Relaxed structures from a DFT study of interstitial H in amorphous In-Ga-Zn oxide (In:Ga:Zn = 1:3:2)

They can include metastable forms and reference structures, such as a clean host or a free molecule. Learned potentials proposed many of the starting structures, and made any amorphous part.

A periodic cell (Ga36HIn12O96Zn24, charge +1), relaxed in r2SCAN:
169
Lattice="12.808 0 0 0 12.808 0 0 0 12.808" pbc="T T T"
Zn 3.208 10.569 0.004
Ga 4.628 4.877 0.125
O 0.482 2.831 0.202
Ga 1.85 7.894 0.239
O 1.536 9.711 0.188
O 10.445 1.641 0.567
H 4.682 2.574 0.568
O 7.909 12.781 0.589
O 9.981 4.519 0.837
O 10.314 7.831 0.753
O 4.774 9.524 0.782
Ga 8.077 10.969 0.828
In 1.643 0.997 0.885
O 5.075 6.373 1.147
O 5.131 0.349 1.187
O 4.742 3.338 1.169
O 7.424 2.666 1.31
O 12.083 10.675 1.431
O 2.659 11.983 1.423
In 10.914 12.457 1.54
O 7.913 7.024 1.61
Ga 6.813 0.959 1.676
Zn 9.64 6.172 1.794
Ga 10.13 2.958 1.851
Ga 0.505 3.605 1.963
O 2.452 7.7 1.978
O 9.475 10.911 2.068
O 0.13 0.283 2.244
O 2.051 2.59 2.225
Zn 0.956 11.242 2.24
In 10.867 9.204 2.284
O 7.033 10.423 2.254
Ga 6.398 6.659 2.488
Ga 4.078 12.405 2.531
Ga 5.388 9.617 2.589
O 0.774 5.236 2.679
O 11.758 3.038 2.835
O 12.413 7.979 2.864
In 3.834 3.031 3.074
Zn 7.212 3.448 3.127
Zn 2.52 6.021 3.062
O 10.315 0.627 3.284
Ga 1.345 8.449 3.256
O 9.082 2.959 3.415
O 7.043 0.78 3.484
O 5.754 8.05 3.455
O 4.497 10.933 3.498
O 10.1 5.93 3.635
O 4.005 5.016 3.656
Ga 8.303 10.479 3.697
O 3.829 0.968 3.765
O 6.95 5.419 3.827
O 1.394 10.177 3.768
O 9.57 9.129 3.916
In 12.242 1.101 4.08
In 12.291 6.28 4.117
Ga 8.759 1.005 4.175
O 5.625 3.044 4.265
Zn 10.631 3.761 4.547
O 1.657 7.157 4.566
Ga 8.603 5.83 4.753
Zn 5.586 1.197 5.011
O 1.161 1.927 4.973
O 8.777 11.928 4.955
O 12.175 11.962 5.005
Ga 5.283 4.825 5.073
O 7.098 10.001 5.107
Ga 2.643 0.99 5.306
Ga 0.86 10.992 5.357
O 12.074 4.811 5.542
Zn 6.144 8.357 5.533
O 4.228 8.853 5.544
O 11.474 7.715 5.599
Ga 9.806 8.463 5.594
O 2.396 11.997 5.556
O 11.33 2.206 5.713
In 4.173 10.849 5.714
O 9.259 4.52 5.835
O 8.339 7.327 5.844
O 8.456 1.574 5.939
Zn 10.563 11.608 5.929
O 5.7 12.341 6.032
Zn 0.307 3.268 6.148
In 2.968 7.338 6.233
Ga 7.325 11.508 6.152
O 6.501 4.487 6.437
O 4.323 5.757 6.414
O 3.971 1.474 6.474
Zn 7.922 3.325 6.654
O 9.939 9.93 6.727
O 0.646 9.879 6.77
Ga 10.064 1.654 6.91
Ga 12.584 8.25 6.909
Zn 10.682 4.97 7.147
O 1.813 3.742 7.274
O 1.081 7.021 7.311
O 6.43 7.965 7.489
O 10.577 0.033 7.553
Ga 4.084 0.259 7.878
O 9.922 6.554 7.937
Ga 8.091 7.143 7.894
O 3.84 11.245 7.892
O 7.656 11.304 7.959
O 9.49 2.961 8.096
Zn 0.898 5.251 8.057
O 3.382 8.149 8.134
O 12.063 4.149 8.238
In 5.473 4.946 8.165
Ga 9.111 10.25 8.34
O 11.953 8.665 8.608
Ga 2.411 2.768 8.653
Ga 5.077 7.974 8.728
Zn 0.298 10.32 8.741
O 2.552 0.93 8.753
O 6.759 3.17 8.914
O 7.349 5.863 9.012
Zn 1.725 7.845 9.141
O 8.867 8.592 9.126
O 5.307 0.612 9.219
O 4.054 3.503 9.186
Ga 10.552 7.663 9.248
Ga 11.145 12.694 9.299
O 0.048 12.067 9.425
Ga 8.398 2.618 9.51
Ga 3.49 10.316 9.475
Zn 6.972 12.36 9.473
Ga 12.05 3.147 9.737
O 4.925 6.351 9.704
O 10.031 11.177 9.666
Ga 5.38 2.375 9.81
O 1.45 6.02 9.838
O 1.798 9.656 9.766
O 5.054 9.412 9.879
O 8.387 0.827 9.969
O 1.085 2.773 10.071
O 11.241 1.517 10.264
In 1.679 0.173 10.489
Zn 3.238 6.009 10.624
Ga 6.873 6.153 10.775
O 11.098 6.877 10.784
Zn 12.773 5.735 11.024
O 3.344 11.55 11.037
O 11.495 4.239 11.141
Zn 6.467 9.776 11.146
O 6.43 11.661 11.241
O 8.756 3.17 11.286
Ga 10.012 10.541 11.4
O 5.77 2 11.564
O 8.596 6.095 11.589
O 11.568 9.606 11.555
O 6.467 7.835 11.735
In 4.841 0.138 11.783
Zn 2.054 3.186 11.761
Ga 9.801 4.711 11.791
O 6.037 4.809 11.752
In 9.041 0.954 11.914
O 2.9 1.343 11.947
O 3.313 7.57 11.936
Zn 12.003 1.638 12.136
O 3.033 4.756 12.103
Ga 11.585 7.902 12.234
O 8.449 9.819 12.191
O 0.411 12.771 12.19
O 10.316 12.11 12.265
Zn 7.038 3.3 12.366
Zn 0.07 10.815 12.363
O 0.346 7.003 12.52
Zn 8.371 7.755 12.692
Ga 4.899 7.854 12.786

A periodic cell (Ga36HIn12O96Zn24, charge +1), relaxed in HSE06:
169
Lattice="12.808 0 0 0 12.808 0 0 0 12.808" pbc="T T T"
Zn 3.207 10.564 0.011
Ga 4.629 4.883 0.127
O 0.475 2.822 0.21
Ga 1.846 7.89 0.242
O 1.539 9.704 0.181
O 10.444 1.631 0.573
H 4.687 2.584 0.551
O 7.891 12.767 0.581
O 9.987 4.509 0.843
O 10.313 7.836 0.763
O 4.777 9.514 0.787
Ga 8.093 10.964 0.839
In 1.629 0.991 0.886
O 5.13 0.333 1.185
O 4.727 3.339 1.158
O 5.082 6.367 1.159
O 7.399 2.652 1.298
O 12.081 10.671 1.444
O 2.652 11.989 1.425
O 7.91 7.002 1.618
In 10.919 12.449 1.551
Ga 6.809 0.948 1.673
Zn 9.645 6.165 1.794
Ga 10.146 2.951 1.852
Ga 0.503 3.595 1.97
O 2.428 7.686 1.981
O 9.485 10.908 2.073
O 0.123 0.282 2.244
O 2.048 2.581 2.216
Zn 0.955 11.245 2.246
In 10.874 9.201 2.287
O 7.052 10.407 2.258
Ga 6.399 6.659 2.504
Ga 4.072 12.403 2.526
Ga 5.398 9.622 2.589
O 0.754 5.224 2.689
O 11.762 3.026 2.837
O 12.403 7.975 2.888
In 3.831 3.019 3.053
Zn 7.214 3.435 3.117
Zn 2.5 6.01 3.077
O 10.32 0.624 3.282
Ga 1.338 8.438 3.262
O 9.085 2.955 3.401
O 7.056 0.776 3.474
O 5.753 8.055 3.451
O 4.504 10.937 3.487
O 10.097 5.923 3.639
O 3.967 4.979 3.681
Ga 8.316 10.47 3.701
O 3.816 0.965 3.752
O 1.379 10.166 3.763
O 6.942 5.421 3.853
O 9.594 9.136 3.92
In 12.239 1.099 4.08
In 12.282 6.275 4.119
Ga 8.764 0.996 4.169
O 5.616 3.03 4.219
Zn 10.615 3.752 4.556
O 1.665 7.16 4.572
Ga 8.607 5.84 4.753
O 8.782 11.921 4.948
Zn 5.579 1.196 5
O 1.154 1.912 4.967
O 12.185 11.969 5.002
Ga 5.273 4.797 5.069
O 7.124 9.992 5.112
Ga 2.636 0.979 5.29
Ga 0.861 10.991 5.345
O 12.062 4.81 5.533
Zn 6.13 8.374 5.539
O 4.221 8.884 5.545
O 2.397 11.988 5.541
O 11.476 7.705 5.611
Ga 9.817 8.468 5.597
O 11.331 2.204 5.711
In 4.176 10.869 5.713
O 9.239 4.529 5.844
O 8.359 7.329 5.848
O 8.479 1.568 5.925
Zn 10.571 11.613 5.926
O 5.713 12.327 6
Zn 0.312 3.271 6.132
Ga 7.334 11.504 6.143
In 2.988 7.348 6.22
O 4.384 5.813 6.391
O 3.958 1.448 6.46
O 6.403 4.322 6.459
Zn 7.936 3.317 6.671
O 9.953 9.935 6.727
O 0.636 9.885 6.754
Ga 10.07 1.649 6.908
Ga 12.599 8.25 6.9
Zn 10.682 4.993 7.14
O 1.802 3.743 7.278
O 1.098 7.026 7.292
O 6.442 7.989 7.492
O 10.599 0.04 7.555
Ga 4.062 0.277 7.889
O 9.918 6.567 7.946
Ga 8.099 7.175 7.903
O 3.841 11.266 7.893
O 7.678 11.324 7.948
O 9.468 2.933 8.1
Zn 0.896 5.26 8.059
O 3.397 8.146 8.113
O 12.051 4.167 8.244
In 5.473 4.946 8.167
Ga 9.13 10.276 8.335
O 11.973 8.665 8.597
Ga 2.402 2.784 8.665
Ga 5.082 7.967 8.719
Zn 0.322 10.329 8.721
O 2.549 0.948 8.782
O 6.771 3.21 8.996
O 7.333 5.901 9.004
Zn 1.739 7.855 9.114
O 8.888 8.619 9.114
O 5.319 0.64 9.184
O 4.056 3.504 9.166
Ga 10.563 7.683 9.236
Ga 11.174 12.703 9.294
O 0.07 12.073 9.423
Ga 8.402 2.606 9.533
Ga 3.507 10.325 9.468
Zn 6.965 12.373 9.466
Ga 12.056 3.169 9.742
O 4.913 6.345 9.686
O 1.82 9.666 9.742
O 10.048 11.194 9.67
Ga 5.372 2.383 9.808
O 1.446 6.042 9.834
O 5.054 9.404 9.868
O 8.38 0.827 10.007
O 1.088 2.825 10.072
O 11.267 1.526 10.251
In 1.693 0.153 10.502
Zn 3.232 6.007 10.628
Ga 6.88 6.149 10.777
O 11.094 6.909 10.778
Zn 12.762 5.767 11.016
O 3.353 11.554 11.04
O 11.486 4.262 11.133
Zn 6.456 9.776 11.143
O 6.397 11.662 11.22
O 8.763 3.153 11.307
Ga 10.006 10.554 11.4
O 5.723 2.003 11.566
O 8.599 6.082 11.59
O 11.551 9.615 11.571
O 6.462 7.829 11.74
In 4.839 0.139 11.793
Zn 2.05 3.178 11.776
Ga 9.797 4.695 11.803
O 6.04 4.823 11.764
In 9.038 0.944 11.938
O 2.881 1.328 11.956
O 3.316 7.556 11.957
Zn 12.002 1.622 12.136
O 3.044 4.747 12.099
Ga 11.572 7.911 12.237
O 8.448 9.828 12.193
O 0.414 12.764 12.187
Zn 7.022 3.289 12.349
O 10.307 12.109 12.286
Zn 0.065 10.805 12.376
O 0.333 7.02 12.524
Zn 8.362 7.742 12.7
Ga 4.901 7.845 12.799

A periodic cell (Ga36HIn12O96Zn24, net moment 1 μB), relaxed in r2SCAN:
169
Lattice="12.808 0 0 0 12.808 0 0 0 12.808" pbc="T T T"
O 0.475 2.819 0.194
O 1.534 9.718 0.212
Ga 4.801 4.768 0.334
Ga 1.839 7.903 0.279
O 10.505 1.622 0.552
O 7.807 12.551 0.56
O 9.985 4.534 0.803
O 10.317 7.82 0.781
O 4.748 9.531 0.786
In 1.635 1.008 0.883
O 7.836 2.278 0.866
Ga 8.084 10.814 0.877
O 5.108 0.334 1.145
O 5.086 6.423 1.186
O 12.076 10.679 1.449
O 2.637 11.991 1.425
O 5.394 3.508 1.54
In 10.891 12.453 1.528
Ga 6.815 0.894 1.583
H 7.632 4.754 1.604
O 7.911 7.065 1.646
Ga 10.021 2.931 1.786
Zn 9.627 6.152 1.814
Ga 0.472 3.591 1.959
O 2.423 7.689 2.02
O 2.113 2.659 2.146
O 9.483 10.876 2.104
O 0.116 0.297 2.248
In 10.865 9.2 2.311
O 7.043 10.293 2.301
Zn 0.95 11.251 2.252
Ga 6.382 6.7 2.529
Ga 4.071 12.43 2.509
Ga 5.34 9.61 2.598
O 0.721 5.222 2.691
O 11.677 3.053 2.807
Zn 7.022 3.586 2.906
O 12.393 7.968 2.892
In 3.936 3.053 2.981
Zn 2.467 5.991 3.094
O 10.228 0.677 3.239
O 8.894 3 3.305
Ga 1.322 8.441 3.297
O 6.965 0.819 3.402
O 5.695 8.067 3.499
O 4.481 10.957 3.486
O 3.809 0.998 3.728
O 3.93 5.004 3.732
O 10.046 5.904 3.668
Ga 8.286 10.442 3.744
O 1.361 10.177 3.785
O 6.872 5.506 3.908
O 9.562 9.1 3.945
Ga 8.661 1.078 4.119
In 12.172 1.117 4.053
In 12.253 6.268 4.137
O 5.638 3.071 4.344
Zn 10.569 3.782 4.487
O 1.61 7.149 4.607
Ga 8.54 5.798 4.807
O 1.105 1.946 4.927
O 8.716 11.95 4.93
Zn 5.551 1.228 5.009
O 12.118 11.965 4.975
Ga 5.247 4.841 5.104
Ga 2.602 1.028 5.243
O 7.085 9.982 5.162
Ga 0.807 11.009 5.362
O 12.028 4.795 5.542
O 4.161 8.872 5.542
O 2.341 12.032 5.519
O 11.471 7.7 5.631
Zn 6.077 8.367 5.56
Ga 9.804 8.443 5.622
O 11.273 2.214 5.657
In 4.11 10.868 5.685
O 9.221 4.459 5.834
O 8.392 1.586 5.912
O 8.347 7.312 5.895
Zn 10.502 11.625 5.906
O 5.657 12.347 5.998
Zn 0.294 3.288 6.125
Ga 7.287 11.526 6.155
In 2.934 7.345 6.26
O 3.912 1.478 6.442
O 6.525 4.626 6.451
O 4.265 5.755 6.457
Zn 7.825 3.31 6.694
O 9.928 9.938 6.715
O 0.621 9.887 6.774
Ga 10.023 1.652 6.857
Ga 12.582 8.245 6.935
Zn 10.634 4.894 7.172
O 1.807 3.733 7.265
O 1.074 7.025 7.377
O 10.536 0.039 7.533
O 6.382 7.923 7.497
Ga 4.047 0.247 7.827
Ga 8.066 7.118 7.896
O 3.769 11.238 7.861
O 9.893 6.488 7.979
O 7.66 11.322 7.951
O 9.564 2.949 8.08
Zn 0.929 5.243 8.095
O 3.369 8.183 8.147
O 12.089 4.176 8.244
In 5.454 4.996 8.171
Ga 9.103 10.248 8.329
Ga 2.439 2.78 8.648
O 11.9 8.672 8.607
O 2.562 0.942 8.767
O 6.861 3.105 8.758
Ga 5.051 7.965 8.762
Zn 0.259 10.3 8.769
O 7.318 5.862 9.043
O 5.355 0.595 9.062
O 4.114 3.496 9.123
O 8.845 8.579 9.091
Ga 10.522 7.638 9.248
Zn 1.772 7.809 9.215
Ga 11.116 12.716 9.284
O 0.024 12.069 9.401
Ga 8.48 2.592 9.496
Ga 3.459 10.311 9.455
Zn 7.006 12.389 9.478
Ga 5.455 2.335 9.653
Ga 12.101 3.172 9.739
O 4.896 6.353 9.746
O 10.035 11.167 9.651
O 1.769 9.642 9.782
O 1.526 5.982 9.902
O 5.021 9.416 9.886
O 8.447 0.82 10.038
O 1.149 2.852 10.086
O 11.319 1.537 10.216
In 1.661 0.157 10.477
Zn 3.291 5.914 10.787
Ga 6.871 6.174 10.805
O 11.11 6.886 10.789
Zn 12.795 5.748 11.038
O 3.322 11.553 11.013
O 11.524 4.265 11.136
O 8.786 3.256 11.198
Zn 6.424 9.799 11.159
O 6.352 11.673 11.174
O 5.824 1.972 11.402
Ga 10.001 10.577 11.401
O 8.612 6.152 11.577
O 11.549 9.619 11.577
O 6.444 7.858 11.748
In 4.809 0.192 11.773
Zn 2.108 3.182 11.807
Ga 9.814 4.747 11.751
O 6.065 4.833 11.787
O 2.878 1.317 11.928
O 3.283 7.56 11.965
In 8.903 1 12.067
Zn 11.994 1.615 12.102
Ga 11.571 7.911 12.246
O 8.46 9.771 12.175
O 0.409 12.754 12.188
Zn 7.011 3.275 12.28
O 3.195 4.653 12.286
O 10.283 12.14 12.263
Zn 0.062 10.812 12.38
O 0.337 7.019 12.537
Zn 8.376 7.756 12.7
Ga 4.878 7.847 12.8
Zn 3.197 10.591 12.791

A periodic cell (Ga36HIn12O96Zn24, net moment 1 μB), relaxed in HSE06:
169
Lattice="12.808 0 0 0 12.808 0 0 0 12.808" pbc="T T T"
Ga 4.852 7.827 0.01
Zn 3.196 10.6 0.01
O 0.482 2.817 0.211
O 1.537 9.714 0.204
Ga 1.821 7.905 0.285
Ga 4.8 4.702 0.371
O 10.508 1.624 0.554
O 7.801 12.564 0.577
H 7.526 5.953 0.728
O 7.839 2.293 0.82
O 9.964 4.54 0.774
O 10.246 7.839 0.815
O 4.748 9.507 0.8
In 1.635 1.011 0.903
Ga 8.116 10.843 0.891
O 5.112 0.342 1.156
O 4.989 6.392 1.209
O 7.739 6.605 1.417
O 2.64 11.997 1.447
O 12.084 10.688 1.473
In 10.907 12.466 1.541
Ga 6.811 0.936 1.56
O 5.436 3.52 1.635
Ga 10.021 2.945 1.765
Zn 9.743 6.142 1.803
Ga 0.475 3.587 1.972
O 2.404 7.687 2.021
O 9.503 10.889 2.125
O 2.126 2.675 2.156
O 0.118 0.306 2.26
In 10.888 9.229 2.341
O 7.084 10.258 2.294
Zn 0.959 11.265 2.275
Ga 4.083 12.422 2.518
Ga 6.201 6.548 2.595
Ga 5.375 9.599 2.589
O 0.72 5.216 2.71
O 11.671 3.062 2.795
O 12.381 7.954 2.893
In 3.926 3.067 3.016
Zn 6.994 3.412 3.077
Zn 2.464 5.987 3.099
O 10.241 0.667 3.253
O 8.918 3.016 3.288
Ga 1.311 8.428 3.299
O 6.969 0.979 3.384
O 5.821 8.057 3.473
O 4.51 10.938 3.479
O 3.8 0.988 3.732
O 4.005 5.07 3.704
O 10.026 5.972 3.659
O 1.337 10.156 3.791
Ga 8.298 10.435 3.753
O 6.91 5.407 3.866
O 9.557 9.079 3.934
Ga 8.677 1.076 4.121
In 12.173 1.102 4.065
In 12.257 6.267 4.15
O 5.529 3.054 4.472
Zn 10.579 3.752 4.485
O 1.617 7.146 4.611
Ga 8.537 5.784 4.802
O 1.102 1.921 4.925
O 8.694 11.957 4.918
O 12.118 11.955 4.98
Zn 5.494 1.198 5.069
Ga 2.587 0.988 5.233
Ga 5.212 4.811 5.168
O 7.12 9.964 5.175
Ga 0.798 10.992 5.365
O 12.026 4.786 5.522
O 4.192 8.835 5.533
O 2.344 11.992 5.511
O 11.47 7.695 5.638
Zn 6.115 8.364 5.592
Ga 9.8 8.431 5.618
O 11.284 2.203 5.659
In 4.106 10.832 5.682
O 9.241 4.457 5.817
O 8.404 1.605 5.9
O 8.351 7.295 5.897
Zn 10.498 11.627 5.912
O 5.653 12.294 5.978
Zn 0.299 3.278 6.119
Ga 7.29 11.509 6.163
In 2.947 7.318 6.257
O 3.874 1.421 6.455
O 6.558 4.69 6.457
O 4.227 5.696 6.5
Zn 7.842 3.336 6.711
O 9.923 9.931 6.706
O 0.606 9.875 6.773
Ga 10.024 1.656 6.85
Ga 12.584 8.232 6.941
Zn 10.648 4.902 7.16
O 1.799 3.719 7.266
O 1.079 7.014 7.364
O 10.543 0.049 7.527
O 6.392 7.899 7.526
Ga 4.01 0.212 7.845
Ga 8.076 7.103 7.909
O 3.753 11.208 7.863
O 9.896 6.481 7.992
O 7.678 11.317 7.954
O 9.554 2.943 8.07
Zn 0.939 5.234 8.106
O 3.394 8.098 8.14
O 12.089 4.179 8.243
In 5.473 4.993 8.185
Ga 9.119 10.246 8.33
Ga 2.441 2.777 8.647
O 11.91 8.654 8.613
O 6.863 3.104 8.747
O 2.571 0.944 8.81
Ga 5.06 7.949 8.783
Zn 0.283 10.295 8.757
O 5.377 0.585 8.997
O 4.127 3.493 9.084
O 7.328 5.854 9.063
O 8.861 8.579 9.089
Zn 1.782 7.796 9.193
Ga 10.529 7.637 9.251
Ga 11.152 12.724 9.265
O 0.046 12.064 9.398
Ga 8.483 2.586 9.487
Ga 3.46 10.322 9.482
Zn 7.005 12.385 9.484
Ga 5.445 2.307 9.597
O 10.056 11.179 9.644
Ga 12.116 3.181 9.738
O 4.94 6.337 9.799
O 1.785 9.621 9.761
O 1.524 5.985 9.917
O 5.005 9.401 9.893
O 8.42 0.837 10.075
O 1.16 2.885 10.079
O 11.341 1.54 10.202
In 1.667 0.135 10.501
Zn 3.285 5.901 10.804
Ga 6.836 6.189 10.805
O 11.081 6.906 10.818
O 3.32 11.553 11.018
O 11.528 4.283 11.121
Zn 12.79 5.774 11.054
O 8.793 3.29 11.161
Zn 6.368 9.821 11.191
O 6.32 11.693 11.181
O 5.752 2.006 11.366
Ga 10.009 10.606 11.391
O 8.598 6.167 11.587
O 11.527 9.621 11.622
Ga 9.82 4.761 11.72
In 4.797 0.209 11.801
Zn 2.104 3.155 11.812
O 6.441 7.869 11.794
O 2.866 1.294 11.954
O 6.172 4.908 11.963
O 3.265 7.538 11.982
In 8.912 0.996 12.085
Zn 12.003 1.608 12.104
Zn 7.025 3.237 12.191
O 8.469 9.806 12.179
O 0.409 12.754 12.201
O 3.245 4.596 12.263
Ga 11.543 7.919 12.276
O 10.272 12.142 12.293
Zn 0.062 10.811 12.402
O 0.299 7.029 12.578
Zn 8.445 7.837 12.574

A periodic cell (Ga36HIn12O96Zn24, charge -1), relaxed in r2SCAN:
169
Lattice="12.808 0 0 0 12.808 0 0 0 12.808" pbc="T T T"
O 0.479 2.818 0.197
Ga 4.621 4.862 0.174
O 1.544 9.728 0.215
Ga 1.857 7.909 0.26
O 10.481 1.639 0.608
O 7.854 12.584 0.583
O 4.787 9.553 0.717
O 10.32 7.814 0.784
In 1.646 1.007 0.877
O 9.986 4.544 0.898
Ga 8.079 10.819 0.872
O 4.993 3.321 1.032
O 7.676 2.342 1.082
O 5.054 6.426 1.107
O 5.145 0.256 1.151
O 2.64 11.983 1.395
O 12.074 10.659 1.451
In 10.895 12.44 1.556
Ga 6.823 0.811 1.683
O 7.932 7.242 1.731
Ga 10.132 2.95 1.878
H 6.981 4.919 1.93
Zn 9.541 6.174 1.87
Ga 0.514 3.585 1.972
O 2.419 7.68 2.004
O 9.478 10.867 2.102
O 0.123 0.279 2.247
O 2.089 2.604 2.2
Zn 0.963 11.233 2.227
In 10.852 9.186 2.311
O 7.026 10.353 2.3
Ga 6.427 6.534 2.503
Ga 5.355 9.562 2.547
Ga 4.065 12.389 2.496
O 0.738 5.222 2.7
In 4.011 3.025 2.803
Zn 7.213 3.544 2.774
O 11.759 3.033 2.851
O 12.368 7.932 2.895
Zn 2.498 5.983 3.092
O 10.271 0.628 3.292
Ga 1.3 8.416 3.273
O 9.016 2.968 3.402
O 5.666 7.994 3.383
O 4.472 10.905 3.442
O 7.036 0.667 3.482
O 3.841 0.995 3.677
O 3.936 4.93 3.681
O 10.004 5.867 3.732
Ga 8.277 10.443 3.745
O 1.333 10.151 3.767
O 5.766 3.057 4.036
O 9.585 9.131 3.971
In 12.208 1.131 4.067
In 12.251 6.234 4.149
Ga 8.713 1.032 4.187
O 6.8 5.777 4.286
Zn 10.485 3.779 4.618
O 1.621 7.136 4.586
Ga 8.547 5.857 4.914
Zn 5.585 1.291 4.957
O 1.111 1.951 4.98
Ga 5.268 4.818 5.026
O 8.753 11.912 4.98
O 12.159 11.99 5.006
O 7.064 9.963 5.141
Ga 2.635 1.045 5.182
Ga 0.846 11.02 5.344
Zn 6.073 8.269 5.44
O 2.383 12.038 5.444
O 4.187 8.893 5.476
O 11.968 4.786 5.574
O 11.51 7.711 5.629
Ga 9.865 8.496 5.645
In 4.163 10.881 5.637
O 11.28 2.215 5.692
Zn 10.544 11.65 5.933
O 8.435 1.577 5.972
O 9.068 4.476 6
O 8.447 7.377 5.996
O 5.681 12.37 5.974
Zn 0.294 3.308 6.159
In 2.955 7.414 6.223
Ga 7.284 11.5 6.157
O 3.95 1.496 6.37
O 4.412 5.946 6.353
O 6.012 3.966 6.493
Zn 7.714 3.246 6.779
O 0.646 9.912 6.77
O 10.018 9.96 6.763
Ga 10.051 1.66 6.917
Ga 12.621 8.264 6.923
O 1.854 3.772 7.269
Zn 10.562 4.83 7.309
O 1.12 7.041 7.328
O 6.402 7.976 7.459
O 10.551 0.038 7.572
Ga 4.113 0.268 7.757
O 3.797 11.263 7.81
Ga 8.079 7.182 7.934
O 7.676 11.311 7.952
In 5.342 5.023 8.109
Zn 0.941 5.273 8.085
O 9.885 6.458 8.079
O 3.353 8.326 8.11
O 9.738 2.934 8.209
O 12.135 4.182 8.257
Ga 9.132 10.271 8.34
Ga 2.472 2.774 8.635
O 11.964 8.657 8.615
O 2.625 0.94 8.735
Ga 5.048 8.007 8.691
O 7.023 3.087 8.787
Zn 0.254 10.353 8.75
O 5.457 0.619 8.94
O 7.239 5.882 8.986
O 4.154 3.462 9.136
O 8.875 8.603 9.105
Zn 1.737 7.887 9.167
Ga 10.559 7.657 9.264
Ga 11.095 12.737 9.336
Ga 3.472 10.316 9.387
O 0.024 12.114 9.397
Zn 7.051 12.406 9.489
Ga 5.553 2.335 9.589
Ga 8.586 2.556 9.576
O 4.776 6.386 9.619
O 10.069 11.152 9.675
Ga 12.096 3.171 9.753
O 1.765 9.709 9.774
O 1.433 6.073 9.859
O 5.036 9.432 9.856
O 8.567 0.76 10.042
O 1.153 2.813 10.059
O 11.33 1.546 10.274
In 1.684 0.181 10.451
Zn 3.209 6.032 10.688
Ga 6.9 6.11 10.789
O 11.1 6.922 10.817
Zn 12.755 5.764 11.046
O 3.35 11.573 10.981
O 11.491 4.269 11.146
Zn 6.442 9.793 11.124
O 6.382 11.671 11.172
O 5.947 1.859 11.313
O 8.768 3.165 11.325
Ga 10.011 10.594 11.432
O 8.6 6.083 11.614
O 11.56 9.635 11.59
O 5.969 4.8 11.671
O 6.469 7.827 11.687
In 4.824 0.186 11.785
Zn 2.099 3.184 11.78
Ga 9.781 4.668 11.849
O 2.895 1.334 11.917
O 3.292 7.638 11.917
In 8.896 1.04 12.099
Zn 11.989 1.594 12.147
O 2.99 4.798 12.163
O 8.465 9.779 12.178
O 0.434 12.758 12.179
Ga 11.581 7.929 12.27
O 10.306 12.169 12.279
Zn 0.076 10.825 12.378
Zn 6.703 3.211 12.488
O 0.347 7.032 12.54
Zn 8.36 7.731 12.722
Zn 3.211 10.583 12.736
Ga 4.905 7.862 12.752
